Relaxed structures: NiSbAs

One point defect at a time was put into NiSbAs: Sb-on-Ni antisite; Ni-on-As antisite; N interstitial. The perfect cell has 24 atoms. Its lattice was held, and the atoms relaxed.

NiSbAs (Pmn21), relaxed in PBEsol:
{"group": "Pmn2_1", "cell": {"a": 3.71, "b": 4.883, "c": 6.03}, "sites": [["As", "2a", 0, 0.0322, 0.6431], ["Ni", "2a", 0, 0.2227, 0.0001], ["Sb", "2a", 0, 0.4635, 0.3672]]}

A neutral Sb-on-Ni antisite in NiSbAs (Pmn21), 24-atom cell, relaxed in r2SCAN:
24
Lattice="0 4.9358 6.0547 0 -4.9358 6.0547 7.4683 -4.9358 0" pbc="T T T"
Sb 3.738 -2.667 2.244
Ni 5.566 -6.033 3.029
Ni 1.903 -1.097 3.029
As 3.718 -4.764 3.885
As 0 0.117 3.931
As 3.75 0.172 3.885
Sb 5.36 -7.076 5.228
Sb 2.108 -2.14 5.228
Sb 5.604 -2.304 5.254
Sb 1.864 2.632 5.254
Sb 0 -3.896 6.01
Ni 3.777 -3.818 6.06
Ni 0 1.126 6.084
Ni 3.691 1.118 6.06
As 2.131 -5.224 6.947
As 5.612 -5.079 6.923
As 5.337 -0.288 6.947
As 1.856 -0.143 6.923
Sb 3.73 -2.667 8.298
Sb 0 2.374 8.274
Sb 0 -2.621 8.534
Ni 5.556 -6.057 9.081
Ni 1.913 -1.121 9.081
As 0 0.098 9.624

A neutral Sb-on-Ni antisite in NiSbAs (Pmn21), 24-atom cell, relaxed in PBEsol:
24
Lattice="0 4.8825 6.0296 0 -4.8825 6.0296 7.42 -4.8825 0" pbc="T T T"
Sb 3.71 -2.629 2.223
Ni 5.534 -5.95 3.026
Ni 1.886 -1.067 3.026
As 3.693 -4.72 3.887
As 0 0.1 3.944
As 3.727 0.162 3.887
Sb 5.32 -7.01 5.203
Sb 5.575 -2.285 5.211
Sb 2.1 -2.127 5.203
Sb 1.845 2.598 5.211
Sb 0 -3.891 5.974
Ni 3.759 -3.785 6.035
Ni 3.661 1.098 6.035
Ni 0 1.109 6.064
As 2.146 -5.168 6.934
As 5.584 -5.014 6.913
As 5.274 -0.286 6.934
As 1.836 -0.132 6.913
Sb 0 2.382 8.215
Sb 3.71 -2.629 8.252
Sb 0 -2.6 8.48
Ni 5.516 -5.983 9.042
Ni 1.904 -1.1 9.042
As 0 0.103 9.56

A neutral Ni-on-As antisite in NiSbAs (Pmn21), 24-atom cell, relaxed in r2SCAN:
24
Lattice="0 4.9358 6.0547 0 -4.9358 6.0547 7.4683 -4.9358 0" pbc="T T T"
Sb 3.783 -2.66 2.195
Sb 0 1.941 2.463
Ni 5.511 -6.044 2.97
Ni 1.957 -1.108 2.97
As 3.724 -4.752 3.851
As 3.745 0.184 3.851
Ni 0 -0.054 4.028
Sb 5.617 -2.302 5.235
Sb 1.851 2.634 5.235
Sb 5.694 -7.11 5.25
Sb 1.774 -2.174 5.25
Ni 3.706 -3.801 6.013
Ni 3.762 1.135 6.013
Ni 0 -3.838 6.065
Ni 0 1.195 6.15
As 1.887 -5.099 6.872
As 5.637 -5.052 6.915
As 5.581 -0.163 6.872
As 1.831 -0.116 6.915
Sb 3.686 -2.66 8.25
Sb 0 2.405 8.358
Ni 5.641 -6.053 9.066
Ni 1.827 -1.117 9.066
As 0 0.188 9.91

A neutral Ni-on-As antisite in NiSbAs (Pmn21), 24-atom cell, relaxed in PBEsol:
24
Lattice="0 4.8825 6.0296 0 -4.8825 6.0296 7.42 -4.8825 0" pbc="T T T"
Sb 3.763 -2.618 2.169
Sb 0 1.852 2.461
Ni 5.463 -5.952 2.95
Ni 1.957 -1.07 2.95
As 3.673 -4.708 3.845
As 3.747 0.174 3.845
Ni 0 -0.114 4.082
Sb 5.671 -7.017 5.214
Sb 5.584 -2.299 5.19
Sb 1.749 -2.135 5.214
Sb 1.836 2.584 5.19
Ni 0 -3.806 6.033
Ni 3.675 -3.762 5.981
Ni 3.745 1.12 5.981
Ni 0 1.177 6.141
As 1.875 -5.036 6.84
As 5.545 -0.154 6.84
As 5.591 -4.974 6.909
As 1.829 -0.091 6.909
Sb 3.657 -2.618 8.199
Sb 0 2.408 8.313
Ni 5.628 -5.987 9.023
Ni 1.792 -1.104 9.023
As 0 0.189 9.88

A neutral N interstitial in NiSbAs (Pmn21), 24-atom cell, relaxed in r2SCAN:
25
Lattice="0 4.9358 6.0547 0 -4.9358 6.0547 7.4683 -4.9358 0" pbc="T T T"
Sb 3.791 -2.514 2.217
Ni 1.855 -0.88 2.861
Ni 5.56 -6.045 3.004
As 3.738 -4.671 3.811
As 7.391 -4.731 3.826
As 4.006 -0.003 4.209
Sb 1.937 2.591 5.111
Sb 5.608 -7.157 5.24
Sb 1.918 -2.143 5.191
Sb 5.704 -2.279 5.263
Ni 3.75 -3.766 5.963
Ni 0.045 -3.742 5.992
Ni 0.054 1.139 6.014
Ni 3.828 1.173 6.147
As 1.889 -5.1 6.678
As 5.627 -5.038 6.904
As 1.906 -0.073 6.884
As 5.696 -0.121 6.923
Sb 3.637 -2.574 8.128
Sb 0.029 -2.605 8.24
Sb 0.039 2.386 8.229
Ni 1.874 -0.993 9.021
Ni 5.711 -5.982 9.083
N 2.767 -4.108 9.27
As 0.056 0.288 9.886

A neutral N interstitial in NiSbAs (Pmn21), 24-atom cell, relaxed in PBEsol:
25
Lattice="0 4.8825 6.0296 0 -4.8825 6.0296 7.42 -4.8825 0" pbc="T T T"
Sb 3.761 -2.47 2.202
Ni 1.858 -0.848 2.876
Ni 5.518 -5.983 2.991
As 7.328 -4.691 3.822
As 3.713 -4.632 3.806
As 3.978 -0.003 4.2
Sb 1.931 2.509 5.038
Sb 5.571 -7.094 5.209
Sb 5.667 -2.265 5.218
Sb 1.898 -2.144 5.152
Ni 3.73 -3.743 5.94
Ni 0.048 -3.717 5.973
Ni 0.054 1.109 5.987
Ni 3.804 1.147 6.139
As 1.886 -5.054 6.658
As 5.595 -4.971 6.885
As 1.897 -0.069 6.862
As 5.669 -0.114 6.908
Sb 3.628 -2.526 8.071
Sb 0.034 -2.563 8.192
Sb 0.052 2.377 8.176
Ni 5.671 -5.898 9.038
Ni 1.862 -0.962 8.985
N 2.698 -4.008 9.27
As 0.058 0.279 9.857
